Relaxed structures from a DFT study of the aqueous equilibrium [TiO(HPO4)(H2O)4] ⇌ [Ti(HPO4)(OH)3(H2O)2]⁻ + H⁺; ligand, in any protonation state: phosphate

They can include metastable forms and fragments. Learned potentials proposed many of the starting structures.

A dissolved species (9 H, 9 O, 1 P and 1 Ti atoms, singlet), relaxed in B3LYP-D4 in a continuum of water:
20
pbc="F F F"
Ti 0.357 -1.093 -0.226
O 2.064 1.942 0.162
P 1.073 1.994 -1.066
O -0.196 2.753 -0.412
O 0.628 0.544 -1.336
O 1.61 2.741 -2.225
O -1.593 -1.211 -1.215
O 1.619 -0.461 1.064
O 1.098 -2.293 -1.059
O -0.551 -2.393 1.234
O -1.259 0.498 1.061
H 1.995 1.048 0.642
H -0.83 3.094 -1.067
H -1.941 -2.097 -1.405
H -2.298 -0.739 -0.739
H 2.436 -0.968 1.192
H -1.278 -2.033 1.77
H -0.849 -3.264 0.922
H -1.07 1.388 0.704
H -1.014 0.552 1.998

A dissolved species (7 H, 8 O, 1 P and 1 Ti atoms, singlet), relaxed in B3LYP-D4 in a continuum of water:
17
pbc="F F F"
Ti 0.54 -0.281 -0.756
O -2.308 1.497 1.087
P -2.164 -0.095 1.053
O -1.309 -0.323 -0.214
O -3.47 -0.785 1.113
O -1.245 -0.5 2.279
O 2.661 -0.044 -1.265
O 0.454 1.346 -1.567
O 1.086 -0.476 1.017
O 0.572 -1.809 -1.729
H -2.953 1.827 1.737
H -0.276 -0.486 2.017
H 3.083 0.783 -0.977
H 3.251 -0.761 -0.98
H -0.348 1.891 -1.494
H 1.81 0.06 1.38
H 0.614 -1.845 -2.7

A dissolved species (5 H, 7 O, 1 P and 1 Ti atoms, singlet), relaxed in B3LYP-D4 in a continuum of water:
14
pbc="F F F"
Ti -0.417 -0.616 -0.167
O 1.133 -0.816 1.032
P 1.986 0.346 0.408
O 0.925 0.762 -0.67
O 2.107 1.52 1.482
O 3.349 0.018 -0.058
O -1.715 -0.71 1.052
O -1.552 0.587 -1.443
O -0.365 -2.102 -1.163
H 1.26 1.824 1.852
H -2.019 -0.073 1.721
H -1.221 1.47 -1.683
H -0.956 -2.865 -1.037
H -2.515 0.655 -1.327

A dissolved species (7 H, 8 O, 1 P and 1 Ti atoms, singlet), relaxed in B3LYP-D4 in a continuum of water:
17
pbc="F F F"
Ti 1.222 -0.004 0.473
O -1.908 -0.606 -2.331
P -1.447 -1.236 -0.945
O -0.599 -0.179 -0.216
O -0.792 -2.54 -1.201
O -2.761 -1.469 -0.081
O 0.277 1.963 1.023
O 2.437 0.934 -0.513
O 1.628 -0.106 2.249
O 1.614 -1.695 -0.038
H -2.292 0.287 -2.282
H -3.219 -0.662 0.214
H -0.253 2.369 0.318
H 0.878 2.66 1.336
H 2.605 1.876 -0.346
H 1.662 0.67 2.832
H 0.949 -2.259 -0.494

A dissolved species (9 H, 9 O, 1 P and 1 Ti atoms, singlet), relaxed in B3LYP-D4 in a continuum of water:
20
pbc="F F F"
Ti 0.85 0.318 -0.621
O -0.84 1.213 -0.661
P -1.982 1.563 0.367
O -2.669 0.113 0.696
O -1.33 1.966 1.673
O -3.003 2.468 -0.239
O 1.08 1.184 1.271
O 1.816 1.247 -1.565
O 0.376 -1.046 -2.139
O -0.328 -1.395 0.492
O 2.432 -0.942 0.032
H -3.309 -0.171 0.021
H 1.447 0.627 1.975
H 0.171 1.53 1.589
H 0.039 -1.923 -1.889
H 0.954 -1.16 -2.912
H 0.027 -1.693 1.344
H -1.235 -1.069 0.681
H 3.233 -1.002 -0.514
H 2.272 -1.827 0.4

A dissolved species (7 H, 8 O, 1 P and 1 Ti atoms, singlet), relaxed in B3LYP-D4 in a continuum of water:
17
pbc="F F F"
Ti -0.373 -0.512 -0.608
O -1.675 -0.208 0.82
P -1.528 1.362 0.877
O -0.541 1.503 -0.322
O -0.73 1.707 2.219
O -2.777 2.153 0.858
O 1.318 0.051 -1.736
O -1.455 -0.679 -2.043
O 1.164 -0.104 1.147
O 0.127 -2.22 -0.344
H 1.62 0.972 -1.652
H 0.111 1.203 2.249
H 1.976 0.348 0.862
H 2.11 -0.509 -1.664
H 1.463 -0.893 1.627
H -1.544 -1.5 -2.554
H 0.734 -2.673 0.263

A dissolved species (7 H, 8 O, 1 P and 1 Ti atoms, singlet), relaxed in B3LYP-D4 in a continuum of water:
17
pbc="F F F"
Ti -0.387 -0.445 1.061
O -1.394 0.614 -0.295
P -1.117 0.859 -1.785
O 0.26 1.692 -1.724
O -0.759 -0.555 -2.418
O -2.152 1.545 -2.587
O 0.736 1.387 1.125
O -1.516 -0.748 2.208
O 1.276 -0.997 2.284
O -0.162 -1.878 -0.128
H 0.563 2.067 -2.569
H 0.837 1.817 0.253
H 1.595 1.441 1.576
H 1.156 -1.777 2.852
H 2.149 -1.093 1.867
H -0.468 -1.203 -1.715
H -0.614 -2.728 -0.004

A dissolved species (9 H, 9 O, 1 P and 1 Ti atoms, singlet), relaxed in B3LYP-D4 in a continuum of water:
20
pbc="F F F"
Ti 0.689 0.983 -0.42
O 0.065 -0.903 0.038
P 0.357 -1.898 1.154
O 1.468 -1.565 2.083
O 0.664 -3.315 0.485
O -0.975 -2.089 2.017
O 1.705 0.412 -1.851
O 0.619 2.788 -0.737
O -0.989 1.409 1.008
O 1.9 0.94 0.93
O -1.059 0.829 -1.822
H 0.05 3.255 -1.368
H -1.787 -2.224 1.498
H -1.889 1.207 -1.488
H -1.275 -0.085 -2.068
H 1.966 0.132 1.492
H -1.611 0.683 1.177
H 0.051 -3.58 -0.223
H -1.531 2.192 0.817
H 1.583 0.828 -2.719

A dissolved species (9 H, 9 O, 1 P and 1 Ti atoms, singlet), relaxed in B3LYP-D4 in a continuum of water:
20
pbc="F F F"
Ti -0.509 0.872 0.327
O 2.604 -0.108 -0.951
P 1.44 -0.19 -2.02
O 1.923 0.182 -3.367
O 0.878 -1.699 -1.961
O 0.246 0.599 -1.457
O -0.927 -1.422 0.205
O -0.186 2.654 0.487
O 1.106 0.265 1.15
O -2.277 0.936 -0.171
O -1.302 0.576 2.305
H 2.202 0.004 -0.027
H 1.492 -2.385 -2.273
H -0.685 -1.891 1.019
H -0.363 -1.814 -0.492
H -0.841 3.321 0.223
H 1.15 -0.504 1.738
H -2.922 0.217 -0.096
H -2.231 0.308 2.396
H -0.796 0.078 2.967

A dissolved species (9 H, 9 O, 1 P and 1 Ti atoms, singlet), relaxed in B3LYP-D4 in a continuum of water:
20
pbc="F F F"
Ti -0.396 0.439 0.647
O -0.783 -0.02 -1.124
P -0.03 0.418 -2.46
O -0.916 -0.203 -3.646
O -0.107 1.911 -2.593
O 1.339 -0.221 -2.43
O 1.625 -0.14 0.187
O -2.011 0.539 1.476
O 0.544 0.622 2.556
O -0.541 -1.738 1.1
O -0.089 2.168 0.221
H -0.85 -1.17 -3.724
H 1.71 -0.266 -0.809
H 1.99 -0.932 0.613
H -2.454 -0.194 1.933
H 1.468 0.359 2.701
H 0.047 0.37 3.352
H -0.614 -1.996 2.034
H 0.116 -2.338 0.709
H -0.047 2.392 -0.74

A dissolved species (9 H, 9 O, 1 P and 1 Ti atoms, singlet), relaxed in B3LYP-D4 in a continuum of water:
20
pbc="F F F"
Ti -0.039 1.581 0.003
O -1.136 -0.109 -0.332
P -0.969 -1.439 -1.046
O -0.36 -2.517 -0.029
O -2.458 -1.909 -1.348
O -0.08 -1.418 -2.242
O 1.569 -0.339 0.959
O -1.044 2.757 -0.557
O -0.797 1.377 2.008
O 0.972 1.013 -1.787
O 1.433 2.569 0.6
H -0.889 -2.667 0.774
H -2.532 -2.748 -1.837
H 0.714 0.108 -2.117
H 1.168 -1.22 0.867
H 1.704 -0.232 1.913
H -0.169 1.557 2.728
H -1.219 0.527 2.22
H 1.942 1.031 -1.738
H 2.19 2.08 0.959

A dissolved species with 12 outer waters (33 H, 21 O, 1 P and 1 Ti atoms, singlet), relaxed in B3LYP-D4 in a continuum of water:
56
pbc="F F F"
Ti -0.24 0.377 -0.744
O 2.972 -0.799 -1.502
P 1.851 -1.417 -2.443
O 2.362 -1.558 -3.832
O 1.423 -2.805 -1.802
O 0.598 -0.543 -2.27
O -0.434 -1.847 0.063
O -0.005 2.046 -1.294
O 1.459 0.233 0.263
O -1.993 0.117 -1.322
O -1.063 0.781 1.116
H 2.509 -0.343 -0.698
H 2.162 -3.5 -1.68
H -0.035 -1.886 0.964
H 0.145 -2.407 -0.499
H 0.185 2.881 -0.755
H 1.457 -0.401 1.007
H -2.539 -0.648 -1.06
H -1.968 0.447 1.361
H -0.535 0.851 1.952
O 5.136 -2.511 -0.966
H 4.449 -1.819 -1.084
H 5.424 -2.428 -0.044
O 0.886 -1.558 2.444
H 0.746 -0.756 2.995
H 1.539 -2.105 2.906
O -3.117 -2.196 -0.002
H -2.14 -2.321 0.058
H -3.51 -3.075 -0.101
O 3.353 -4.501 -1.485
H 3.218 -5.076 -0.716
H 4.085 -3.882 -1.229
O 0.424 0.988 3.368
H 1.096 1.607 2.99
H 0.038 1.427 4.14
O 1.82 0.476 -5.623
H 2.397 0.329 -6.386
H 2.038 -0.255 -5
O -2.19 3.964 1.124
H -2.616 3.406 0.423
H -2.221 3.416 1.923
O 0.415 4.117 0.247
H 1.004 3.644 0.878
H -0.486 4.112 0.656
O -3.472 -0.207 1.773
H -3.515 -0.509 2.693
H -3.458 -1.029 1.218
O 2.04 2.413 1.724
H 1.931 1.637 1.107
H 2.993 2.555 1.818
O -3.432 2.472 -0.813
H -4.215 2.149 -0.311
H -2.922 1.654 -1.019
O -5.469 1.415 0.779
H -5.758 2.041 1.46
H -4.82 0.825 1.232

A dissolved species with 12 outer waters (33 H, 21 O, 1 P and 1 Ti atoms, singlet), relaxed in B3LYP-D4 in a continuum of water:
56
pbc="F F F"
Ti -0.554 1.214 0.452
O 2.748 0.667 -0.541
P 1.689 0.397 -1.694
O 2.234 0.834 -3.012
O 1.351 -1.147 -1.653
O 0.384 1.081 -1.265
O -0.788 -1.064 0.114
O -0.304 3.021 0.746
O 1.009 0.684 1.369
O -2.254 1.253 -0.306
O -1.563 0.856 2.232
H 2.253 0.663 0.351
H 2.071 -1.786 -2.008
H -0.903 -1.628 0.92
H 0.009 -1.39 -0.35
H -0.984 3.653 0.463
H 1.047 -0.039 2.042
H -2.977 0.627 -0.146
H -2.348 0.246 2.283
H -1.093 0.873 3.105
O -4.691 -1.098 -0.157
H -4.012 -1.324 -0.848
H -5.177 -0.336 -0.507
O -0.134 1.177 4.489
H -0.618 1.381 5.303
H 0.23 2.04 4.158
O 4.623 -0.583 -3.506
H 3.82 -0.017 -3.491
H 5.076 -0.343 -2.665
O -1.337 -2.462 2.375
H -2.229 -2.045 2.458
H -1.486 -3.417 2.32
O -0.003 1.066 -4.684
H 0.024 0.339 -5.325
H 0.831 0.979 -4.17
O 0.795 3.426 3.275
H 0.396 3.357 2.374
H 0.477 4.269 3.63
O -2.667 -1.7 -1.873
H -1.99 -1.555 -1.175
H -2.565 -0.906 -2.449
O -3.57 -0.897 2.284
H -4.023 -0.948 1.398
H -4.269 -0.813 2.948
O -2.321 0.771 -3.113
H -1.469 0.881 -3.594
H -2.164 1.087 -2.198
O 3.205 -2.688 -2.556
H 2.895 -3.258 -3.277
H 3.797 -2.012 -2.984
O 0.936 -1.179 3.406
H 0.135 -1.681 3.14
H 0.598 -0.453 3.97
O 5.498 0.173 -0.956
H 4.568 0.329 -0.69
H 5.79 -0.575 -0.413

A dissolved species with 12 outer waters (33 H, 21 O, 1 P and 1 Ti atoms, singlet), relaxed in B3LYP-D4 in a continuum of water:
56
pbc="F F F"
Ti 1.262 0.36 -1.375
O -0.567 0.893 -1.05
P -1.474 1.353 0.145
O -1.847 0.009 0.933
O -0.633 2.2 1.08
O -2.749 1.996 -0.355
O 1.756 1.729 0.137
O 1.687 1.193 -2.727
O 0.844 -1.414 -2.291
O 0.616 -1.224 0.78
O 3.111 -0.456 -0.807
H -2.707 -0.439 0.659
H 2.407 1.418 0.818
H 0.916 2.01 0.617
H 0.774 -2.226 -1.72
H 1.476 -1.671 -3.042
H 1.003 -1.018 1.663
H -0.331 -0.988 0.879
H 3.322 -1.404 -1.043
H 3.392 -0.303 0.128
O 1.015 -3.464 -0.561
H 0.375 -4.18 -0.436
H 0.826 -2.773 0.13
O 2.654 -2.154 -4.02
H 3.105 -1.301 -4.24
H 3.187 -2.547 -3.299
O -0.425 1.416 3.667
H -0.476 1.737 2.732
H -1.358 1.176 3.869
O -4.63 1.479 1.7
H -4.794 0.559 1.425
H -4.018 1.803 1.002
O 1.471 -0.452 3.291
H 1.522 -1.082 4.025
H 0.748 0.198 3.519
O 3.626 0.372 -4.498
H 4.498 0.545 -4.109
H 2.981 0.761 -3.86
O -4.35 0.494 -1.954
H -3.78 1.128 -1.45
H -5.202 0.944 -2.06
O 3.548 -3 -1.484
H 4.288 -3.476 -1.076
H 2.724 -3.391 -1.111
O -4.163 -1.058 0.267
H -4.345 -0.634 -0.612
H -4.204 -2.015 0.123
O -2.668 4.649 -1.052
H -2.679 3.698 -0.79
H -2.112 5.076 -0.384
O 3.477 0.433 1.731
H 2.863 0.104 2.436
H 4.254 0.803 2.174
O -3.168 0.952 4.037
H -3.391 0.03 4.233
H -3.658 1.156 3.204

A dissolved species with 12 outer waters (33 H, 21 O, 1 P and 1 Ti atoms, singlet), relaxed in B3LYP-D4 in a continuum of water:
56
pbc="F F F"
Ti 0.43 0.039 -0.581
O -0.909 1.351 -0.765
P -2.031 2.029 0.114
O -3.109 0.86 0.364
O -1.441 2.338 1.476
O -2.647 3.157 -0.661
O 0.84 0.956 1.221
O 1.728 0.617 -1.469
O -0.261 -1.121 -2.165
O -1.207 -1.182 0.543
O 1.459 -1.629 0.192
H -3.624 0.592 -0.466
H 1.219 0.474 2.018
H 0.068 1.517 1.509
H -0.74 -1.979 -1.972
H 0.437 -1.271 -2.859
H -0.994 -1.388 1.493
H -2.018 -0.629 0.572
H 2.415 -1.656 -0.063
H 1.086 -2.521 0.125
O -1.605 0.888 3.813
H -0.809 1.237 4.276
H -1.634 1.393 2.965
O 4.221 -1.128 2.295
H 4.177 -1.032 1.319
H 4.476 -2.052 2.443
O -1.73 3.037 -3.291
H -0.75 2.988 -3.209
H -2.055 3.141 -2.365
O 1.06 2.811 -3.069
H 1.31 2.033 -2.52
H 1.482 2.654 -3.927
O -4.358 0.141 -1.825
H -4.63 -0.789 -1.789
H -3.636 0.179 -2.512
O -2.322 0.357 -3.591
H -1.592 -0.1 -3.129
H -2.1 1.321 -3.522
O 0.841 1.684 4.922
H 1.328 0.974 4.445
H 0.961 1.487 5.863
O 1.862 -0.99 -3.779
H 2.5 -1.718 -3.707
H 2.127 -0.353 -3.082
O 3.923 -0.877 -0.508
H 4.502 -1.279 -1.173
H 3.399 -0.191 -0.976
O -0.66 -1.543 3.145
H -1.123 -2.248 3.62
H -1.07 -0.684 3.451
O 1.815 -0.321 3.294
H 2.667 -0.719 2.983
H 1.133 -1.026 3.328
O -1.654 -3.178 -1.272
H -1.595 -2.658 -0.437
H -1.162 -3.996 -1.105

A dissolved species (8 H, 9 O, 1 P and 1 Ti atoms, charge -1, singlet), relaxed in B3LYP-D4 in a continuum of water:
19
pbc="F F F"
Ti 0.32 -0.791 -0.922
O 0.799 0.831 0.068
P 0.184 1.643 1.257
O -1.158 2.199 0.828
O 0.2 0.805 2.514
O 1.214 2.857 1.531
O 1.995 -1.549 -0.736
O -1.676 0.198 -0.851
O -0.294 -1.445 1.154
O 0.527 -0.103 -2.628
O -0.617 -2.336 -1.376
H 1.202 3.539 0.839
H 2.709 -1.011 -0.358
H -1.671 0.999 -0.251
H -2.412 -0.363 -0.564
H -0.082 -0.746 1.833
H 0.15 -2.258 1.439
H -0.228 0.339 -3.048
H -1.163 -2.808 -0.729

A dissolved species (6 H, 8 O, 1 P and 1 Ti atoms, charge -1, singlet), relaxed in B3LYP-D4 in a continuum of water:
16
pbc="F F F"
Ti -0.748 -0.626 -0.274
O 2.133 -1.191 2.371
P 1.441 -0.413 1.31
O -0.033 0.014 1.568
O 2.297 0.928 1.065
O 1.243 -1.101 -0.075
O -1.447 -2.254 0.211
O -2.217 0.472 -0.001
O -0.73 -0.877 -2.102
O 0.345 1.494 -0.858
H 1.855 1.464 0.371
H -2.098 -2.309 0.928
H -2.268 1.064 0.764
H -0.145 -0.438 -2.737
H -0.273 2.236 -0.76
H 0.647 1.536 -1.78

A dissolved species (4 H, 7 O, 1 P and 1 Ti atoms, charge -1, singlet), relaxed in B3LYP-D4 in a continuum of water:
13
pbc="F F F"
Ti -0.706 -0.542 -0.427
O 0.249 1.273 -0.342
P 0.79 1.104 1.107
O 0.172 -0.3 1.398
O 0.512 2.187 2.083
O 2.389 0.951 1.04
O -1.342 -2.134 0.215
O -2.287 0.229 -0.955
O 0.29 -1.138 -1.847
H 2.698 0.274 0.413
H -1.209 -2.526 1.091
H -2.281 1.117 -1.347
H 0.724 -0.493 -2.429

A dissolved species (6 H, 8 O, 1 P and 1 Ti atoms, charge -1, singlet), relaxed in B3LYP-D4 in a continuum of water:
16
pbc="F F F"
Ti -0.856 -0.931 0.262
O -0.307 0.694 -0.902
P 0.808 1.739 -0.93
O 0.585 2.958 -1.745
O 2.135 1.032 -1.51
O 1.132 2.091 0.584
O -2.581 -0.712 -0.368
O 0.319 -1.948 -0.768
O -0.137 0.161 1.665
O -1.271 -2.287 1.436
H 2.355 0.19 -1.074
H 0.706 1.388 1.188
H -2.753 -0.083 -1.087
H 0.718 -1.492 -1.526
H -0.065 -0.2 2.56
H -0.789 -2.599 2.215

A dissolved species (6 H, 8 O, 1 P and 1 Ti atoms, charge -1, singlet), relaxed in B3LYP-D4 in a continuum of water:
16
pbc="F F F"
Ti 0.503 -0.985 0.377
O -1.855 1.529 -2.691
P -1.119 1.207 -1.443
O -0.576 -0.215 -1.255
O -2.056 1.487 -0.177
O 0.143 2.178 -1.294
O 1.698 0.421 -0.067
O -1.029 -0.425 1.343
O 1.441 -1.553 1.841
O 0.533 -2.596 -0.52
H 2.419 0.613 0.552
H -0.99 -0.444 2.312
H 0.871 1.696 -0.8
H 0.105 -2.698 -1.385
H -1.798 0.864 0.565
H 1.709 -1.079 2.643

A dissolved species (6 H, 8 O, 1 P and 1 Ti atoms, charge -1, singlet), relaxed in B3LYP-D4 in a continuum of water:
16
pbc="F F F"
Ti -1.04 -0.456 0.37
O -0.316 0.638 -0.959
P 0.987 1.313 -1.565
O 2.178 0.476 -1.154
O 0.793 1.62 -3.013
O 1.065 2.749 -0.816
O -2.727 0.266 0.339
O 1.026 -1.368 0.276
O -0.654 -0.083 2.129
O -1.546 -2.191 -0.017
H 1.27 2.676 0.132
H -3.448 -0.047 0.908
H 1.476 -1.607 1.1
H 1.624 -0.725 -0.215
H 0.144 -0.415 2.569
H -0.832 -2.846 -0.084

A dissolved species (4 H, 7 O, 1 P and 1 Ti atoms, charge -1, singlet), relaxed in B3LYP-D4 in a continuum of water:
13
pbc="F F F"
Ti 0.59 -0.15 0.576
O 0.393 1.186 -0.951
P -1.153 1.06 -1.097
O -1.954 2.309 -1.065
O -1.475 0.348 -2.502
O -1.383 0.025 0.047
O 1.733 -1.226 -0.379
O -0.004 -1.308 1.859
O 1.505 1.065 1.612
H -0.995 -0.485 -2.646
H 1.967 -2.106 -0.045
H -0.914 -1.581 2.048
H 1.689 0.864 2.543

A dissolved species (4 H, 7 O, 1 P and 1 Ti atoms, charge -1, singlet), relaxed in B3LYP-D4 in a continuum of water:
13
pbc="F F F"
Ti -0.849 0.668 0.965
O 2.272 -0.948 -0.576
P 0.755 -1.305 -0.952
O 0.617 -2.682 -1.479
O 0.3 -0.243 -2.041
O 0.007 -0.973 0.353
O -0.726 1.62 -0.413
O -2.618 0.342 1.435
O 0.076 1.399 2.401
H 2.921 -1.212 -1.251
H -0.059 0.59 -1.61
H -3.363 0.583 0.864
H 0.666 2.162 2.304

A dissolved species with 12 outer waters (30 H, 20 O, 1 P and 1 Ti atoms, charge -1, singlet), relaxed in B3LYP-D4 in a continuum of water:
52
pbc="F F F"
Ti -0.719 -0.406 -1.622
O 2.262 -0.37 1.062
P 1.485 0.188 -0.088
O -0.034 0.399 0.166
O 2.121 1.616 -0.438
O 1.419 -0.644 -1.391
O -1.097 -2.052 -1.034
O -2.357 0.454 -1.362
O -0.673 -0.732 -3.442
O 0.11 1.739 -2.287
H 1.587 2.002 -1.174
H -1.005 -2.447 -0.111
H -2.722 0.436 -0.446
H -0.193 -0.158 -4.078
H -0.589 2.42 -2.137
H 0.357 1.758 -3.239
O 3.03 -0.171 -3.526
H 3.748 0.407 -3.227
H 2.492 -0.351 -2.713
O 0.825 0.076 3.419
H 1.361 -0.035 2.601
H 0.679 1.049 3.519
O -0.839 -3.074 1.376
H -1.188 -2.362 1.963
H 0.132 -3.091 1.573
O -3.201 0.64 1.302
H -4.129 0.57 1.569
H -2.696 0.051 1.918
O 0.975 1.061 -4.778
H 1.132 1.421 -5.663
H 1.831 0.669 -4.463
O -1.208 2.62 1.192
H -0.682 1.882 0.793
H -2.057 2.167 1.378
O 0.17 2.729 3.558
H -0.34 2.774 2.709
H 0.901 3.355 3.448
O 1.845 -2.958 1.976
H 1.802 -2.806 2.947
H 2.033 -2.065 1.604
O -1.649 -0.931 2.928
H -0.754 -0.539 3.121
H -2.028 -1.151 3.792
O 1.511 -2.253 4.689
H 1.295 -1.335 4.405
H 2.329 -2.173 5.202
O -2.073 3.18 -1.49
H -1.777 3.258 -0.558
H -2.37 2.238 -1.527
O -0.361 -3.348 -4.247
H -0.219 -3.301 -5.203
H -0.471 -2.407 -3.966

A dissolved species with 12 outer waters (30 H, 20 O, 1 P and 1 Ti atoms, charge -1, singlet), relaxed in B3LYP-D4 in a continuum of water:
52
pbc="F F F"
Ti -0.446 -0.94 -0.373
O 2.973 -1.315 1.674
P 1.988 -0.621 0.791
O 0.606 -0.27 1.388
O 2.671 0.749 0.302
O 1.523 -1.39 -0.482
O -0.921 -2.577 0.352
O -1.908 0.037 0.188
O -0.891 -1.277 -2.154
O 0.382 1.058 -1.132
H 2.019 1.192 -0.297
H -1.832 -2.647 0.711
H -1.911 0.841 0.768
H -1.525 -0.657 -2.561
H -0.123 1.903 -0.962
H 0.665 1.081 -2.084
O -0.892 3.353 -0.626
H -1.637 3.426 -1.268
H -1.311 3.106 0.23
O -1.862 2.293 1.728
H -2.637 2.554 2.246
H -1.113 2.174 2.374
O 0.242 1.634 3.261
H 1.098 2.109 3.17
H 0.365 0.869 2.645
O 1.329 1.086 -3.67
H 1.285 0.125 -3.904
H 0.738 1.526 -4.3
O -3.14 0.654 -2.228
H -2.836 0.472 -1.307
H -4.012 0.239 -2.299
O 3.815 0.063 3.901
H 3.516 -0.487 3.137
H 3.256 -0.217 4.642
O -2.986 3.375 -2.442
H -2.69 3.598 -3.337
H -3.1 2.393 -2.444
O 1.106 -1.625 -3.953
H 0.348 -1.603 -3.314
H 0.732 -1.963 -4.781
O -3.544 -1.973 1.267
H -3.153 -1.146 0.905
H -4.234 -2.218 0.632
O 2.655 -4.056 2.144
H 2.767 -3.094 1.986
H 1.955 -4.327 1.508
O 2.911 2.434 2.734
H 3.269 1.669 3.243
H 2.86 2.078 1.827
O 0.62 -4.803 0.364
H 0.973 -4.887 -0.534
H 0.041 -3.999 0.334

A dissolved species with 12 outer waters (32 H, 21 O, 1 P and 1 Ti atoms, charge -1, singlet), relaxed in B3LYP-D4 in a continuum of water:
55
pbc="F F F"
Ti 0.751 -0.234 -0.9
O 0.644 1.271 0.322
P -0.21 1.776 1.522
O -1.656 1.94 1.06
O -0.033 0.846 2.707
O 0.402 3.187 1.917
O 2.477 -0.622 -0.606
O -1.489 0.176 -1.002
O 0.125 -1.343 0.967
O 0.957 0.77 -2.439
O 0.204 -1.889 -1.728
H 0.47 3.814 1.12
H 2.921 -0.86 0.26
H -1.706 0.875 -0.334
H -2.016 -0.605 -0.721
H 0.129 -0.755 1.757
H 0.692 -2.133 1.177
H 0.167 0.917 -3.008
H -0.596 -2.316 -1.385
O -3.678 0.207 1.81
H -2.987 0.863 1.555
H -3.417 -0.602 1.326
O 2.483 0.353 3.556
H 1.55 0.545 3.278
H 2.411 -0.026 4.444
O -2.065 3.821 -0.873
H -1.971 3.121 -0.179
H -2.064 3.337 -1.713
O 1.98 -3.894 -1.288
H 1.341 -3.17 -1.524
H 1.599 -4.702 -1.664
O -2.133 -0.195 4.151
H -2.813 -0.127 3.447
H -1.341 0.186 3.705
O 0.501 4.674 -0.237
H 1.09 4.179 -0.859
H -0.411 4.481 -0.561
O -2.508 -1.951 0.391
H -1.578 -1.94 0.714
H -2.711 -2.869 0.16
O -1.531 0.822 -3.748
H -1.289 -0.068 -4.094
H -1.77 0.646 -2.814
O 3.554 -1.373 1.713
H 3.172 -0.773 2.401
H 3.009 -2.188 1.756
O 1.74 -3.459 1.365
H 1.848 -3.767 0.426
H 1.451 -4.228 1.879
O 2.113 3.216 -1.934
H 2.265 3.633 -2.795
H 1.7 2.34 -2.142
O -0.484 -1.683 -4.367
H -0.205 -1.802 -3.423
H -1.084 -2.422 -4.547

A dissolved species with 12 outer waters (32 H, 21 O, 1 P and 1 Ti atoms, charge -1, singlet), relaxed in B3LYP-D4 in a continuum of water:
55
pbc="F F F"
Ti 1.019 -0.556 -1.361
O 1.027 0.717 0.119
P 0.289 1.827 0.905
O -1.129 1.989 0.362
O 0.354 1.553 2.397
O 1.114 3.167 0.646
O 2.734 -1.158 -0.96
O -1.11 -0.006 -1.437
O 0.218 -1.986 0.15
O 1.388 0.773 -2.626
O 0.574 -1.883 -2.567
H 1.218 3.34 -0.345
H 3.266 -0.642 -0.301
H -1.28 0.738 -0.803
H -1.783 -0.701 -1.228
H 0.068 -1.641 1.065
H 0.86 -2.727 0.24
H 1.175 0.544 -3.555
H -0.155 -2.546 -2.462
O 0.636 -0.641 -5.017
H -0.271 -0.426 -5.283
H 0.534 -1.218 -4.221
O -0.35 -1.064 2.652
H 0.054 -1.481 3.427
H -0.087 -0.109 2.676
O -2.965 -1.872 -0.743
H -3.863 -1.709 -1.07
H -3 -1.703 0.242
O -1.444 2.492 4.218
H -0.912 2.92 4.904
H -0.786 2.181 3.549
O -3.015 -1.244 1.866
H -3.241 -0.284 1.807
H -2.091 -1.247 2.202
O 2.393 -3.686 -0.017
H 2.9 -3.821 0.798
H 2.704 -2.816 -0.375
O 2.802 0.652 3.198
H 2.632 -0.208 3.61
H 1.907 0.987 2.937
O 1.195 3.422 -1.985
H 0.228 3.586 -2.072
H 1.301 2.474 -2.257
O 4.195 0.276 0.856
H 5.025 -0.158 1.101
H 3.705 0.394 1.709
O -1.573 3.657 -1.748
H -2.06 3.139 -2.407
H -1.471 3.049 -0.973
O -3.453 1.466 1.61
H -4.136 1.665 0.953
H -2.595 1.693 1.164
O -1.491 -3.651 -2.23
H -1.202 -4.407 -1.696
H -2.055 -3.112 -1.626
